Relaxed point defects in Mg2Ca7Te4Se5 (Imm2)

Each is one defect in a periodic cell, named by the atoms that it adds and removes. Nearby atoms may have rearranged, and its site needn't be the most stable one. Unless it was free, the lattice is the bulk crystal's, which may come from another functional.

Na in place of one Ca atom (Ca27Mg8NaSe20Te16, charge +1), relaxed in r2SCAN:
72
Lattice="8.5207 -6.0565 0 8.5207 6.0565 0 -2.1302 -3.0283 19.2483" pbc="T T T"
Te 4.251 -3.025 0.178
Te 8.525 -3.031 0.174
Te 12.776 -3.026 0.178
Te 8.531 3.033 0.175
Te 2.133 0.003 2.16
Te 6.394 0.004 2.151
Te 10.647 0.003 2.151
Te 14.91 0.003 2.159
Ca 6.393 -3.026 2.433
Ca 10.648 -3.027 2.437
Ca 6.391 3.032 2.433
Ca 10.649 3.031 2.444
Ca 8.52 -6.055 4.45
Se 4.262 -3.026 4.51
Se 8.519 -3.041 4.515
Se 12.78 -3.026 4.509
Ca 4.265 0.002 4.458
Ca 8.52 0 4.454
Ca 12.776 0.001 4.457
Se 8.517 3.044 4.516
Ca 2.137 -3.038 6.519
Ca 6.384 -3.019 6.519
Ca 10.658 -3.018 6.518
Ca 6.381 3.019 6.52
Se 6.346 -6.057 6.645
Se 2.174 0 6.647
Se 6.416 0 6.56
Se 10.624 0 6.559
Mg 8.519 -6.059 8.185
Mg 4.472 0 8.316
Mg 12.565 0 8.317
Mg 8.52 0.001 8.466
Te 8.522 -2.905 8.738
Te 8.522 2.909 8.74
Te 4.26 -3.031 8.803
Te 12.779 -3.024 8.805
Te 6.198 0 10.722
Te 10.838 0.001 10.723
Te 7.1 -6.058 10.768
Te 1.432 -0.001 10.769
Ca 2.088 -3.056 11.127
Ca 6.434 -3 11.125
Ca 10.607 -2.999 11.126
Ca 6.434 3.001 11.126
Se 4.261 -3.028 13.132
Se 12.781 -3.026 13.132
Ca 8.521 0.001 13.117
Ca 4.248 -6.055 13.246
Se 8.521 -2.93 13.176
Ca 4.268 0.001 13.245
Se 8.521 2.934 13.176
Na 8.52 -6.046 13.504
Se 6.327 -6.054 15.22
Se 2.192 0.003 15.222
Se 6.392 0.003 15.169
Se 10.648 0.002 15.171
Ca 2.117 -3.012 15.261
Ca 6.403 -3.039 15.26
Ca 10.638 -3.039 15.261
Ca 6.403 3.045 15.262
Ca 4.25 -6.055 17.239
Ca 8.52 -6.056 17.209
Ca 4.271 0.002 17.24
Ca 8.52 0.002 17.21
Se 0.001 -3.025 17.371
Se 4.261 -3.027 17.373
Se 8.52 -3.029 17.367
Se 12.78 -3.027 17.376
Mg 2.139 -3.02 19.217
Mg 6.385 -3.034 19.215
Mg 10.652 -3.032 19.218
Mg 14.905 -3.021 19.219

Na in place of one Ca atom (Ca55Mg16NaSe40Te32, charge -1), relaxed in r2SCAN:
144
Lattice="-8.5207 -12.113 0 8.5207 -12.113 0 -6.3905 3.0283 19.2483" pbc="T T T"
Te -4.25 -15.142 0.147
Te -0.01 -15.14 0.148
Te 4.261 -15.142 0.149
Te -0.001 -9.084 0.15
Te -0.002 -3.027 0.149
Te -0.002 -21.197 0.15
Te -4.26 -9.083 0.151
Te 4.26 -9.083 0.151
Te -2.13 -18.168 2.182
Te 2.128 -18.168 2.18
Te -6.389 -12.111 2.178
Te -2.131 -12.111 2.186
Te 2.127 -12.111 2.185
Te 6.388 -12.111 2.177
Te -2.131 -6.055 2.18
Te 2.131 -6.057 2.179
Ca -2.13 -21.197 2.436
Ca -6.387 -15.141 2.425
Ca -2.13 -15.139 2.433
Ca 2.126 -15.139 2.427
Ca -6.391 -9.082 2.434
Ca -2.13 -9.083 2.438
Ca 2.129 -9.085 2.436
Ca -2.13 -3.027 2.431
Se 0.001 -21.195 4.495
Se -4.263 -15.14 4.496
Se 0.002 -15.137 4.502
Se 4.262 -15.14 4.493
Se -4.262 -9.082 4.497
Se 0.001 -9.085 4.503
Se 4.26 -9.084 4.497
Se 0 -3.029 4.49
Ca -4.26 -18.168 4.562
Ca -0.001 -18.167 4.563
Ca -8.521 -12.113 4.559
Ca -4.261 -12.111 4.565
Ca -0.001 -12.112 4.568
Ca 4.261 -12.113 4.563
Ca -4.261 -6.054 4.562
Ca 0.001 -6.055 4.561
Ca -2.129 -21.201 6.539
Ca -6.393 -15.136 6.537
Ca -2.136 -15.141 6.54
Ca 2.139 -15.141 6.54
Ca -6.391 -9.087 6.54
Ca -2.137 -9.082 6.541
Ca 2.137 -9.082 6.542
Ca -2.128 -3.023 6.539
Se -6.396 -12.112 6.649
Se -2.124 0.001 6.649
Se -2.129 -18.169 6.663
Se -2.136 -12.111 6.679
Se 2.137 -12.112 6.678
Se -6.391 -6.055 6.663
Se -2.128 -6.055 6.662
Se 2.129 -6.056 6.663
Mg -4.261 -18.169 8.568
Mg 0 -18.175 8.569
Mg -8.52 -12.112 8.59
Mg -4.284 -12.111 8.585
Mg 0.001 -12.112 8.576
Mg 4.285 -12.112 8.585
Mg -4.26 -6.055 8.568
Mg 0.001 -6.049 8.57
Te -4.266 -15.157 8.761
Te 0.001 -15.145 8.76
Te -8.52 -9.07 8.753
Te -4.265 -9.066 8.759
Te 0 -9.08 8.756
Te 4.267 -9.068 8.759
Te -4.254 -3.044 8.76
Te 0.001 -3.041 8.756
Te -6.387 -18.169 10.722
Te -2.132 -18.17 10.72
Te -10.675 -12.113 10.674
Te -6.365 -12.112 10.674
Te -2.123 -12.113 10.732
Te 2.125 -12.114 10.731
Te -6.388 -6.057 10.723
Te -2.133 -6.056 10.72
Ca -6.422 -15.126 11.087
Ca -2.137 -15.142 11.066
Ca -10.619 -9.099 11.083
Ca -6.421 -9.098 11.083
Ca -2.137 -9.084 11.062
Ca 2.137 -9.084 11.061
Ca -6.382 -3.029 11.065
Ca -2.098 -3.013 11.085
Se -4.26 -21.194 13.14
Ca -4.26 -18.168 13.075
Se -4.261 -15.143 13.144
Se 0.001 -15.139 13.147
Na -8.52 -12.103 13.08
Ca -4.298 -12.111 13.079
Ca 0.001 -12.113 13.076
Se -4.26 -9.08 13.14
Se 0 -9.085 13.143
Se -8.52 -9.007 13.15
Ca -8.521 -6.058 13.076
Ca -4.26 -6.055 13.076
Ca 0 -6.051 13.074
Se -4.259 -3.031 13.142
Ca -4.222 0 13.077
Se -8.521 -15.214 13.152
Se -6.387 -18.175 15.133
Se -2.124 -12.112 15.129
Se -2.133 -6.062 15.133
Se -10.656 -6.048 15.134
Se -6.386 -6.048 15.134
Se -6.395 0.001 15.128
Ca -6.41 -15.113 15.207
Ca -2.137 -15.138 15.224
Se -10.685 -12.111 15.154
Se -6.357 -12.111 15.155
Ca -10.631 -9.109 15.206
Ca -6.409 -9.109 15.205
Ca -2.138 -9.085 15.221
Ca 2.138 -9.085 15.222
Ca -6.382 -3.026 15.223
Ca -2.111 -3 15.207
Ca -8.521 -12.111 17.128
Ca -4.261 -18.167 17.173
Ca -4.268 -12.112 17.174
Ca 0.001 -12.112 17.178
Ca -8.522 -6.061 17.172
Ca -4.259 -6.054 17.173
Ca 0 -6.048 17.172
Ca -4.253 0.001 17.174
Se -8.521 -15.141 17.361
Se -4.258 -15.145 17.36
Se -12.783 -9.078 17.36
Se -8.52 -9.081 17.362
Se -4.258 -9.078 17.361
Se -0.002 -9.082 17.355
Se -8.52 -3.029 17.355
Se -4.263 -3.032 17.36
Mg -10.648 -15.133 19.232
Mg -6.393 -15.133 19.232
Mg -2.133 -15.14 19.238
Mg -10.649 -9.091 19.233
Mg -6.393 -9.091 19.235
Mg -2.133 -9.084 19.239
Mg 2.132 -9.083 19.238
Mg -6.388 -3.027 19.239
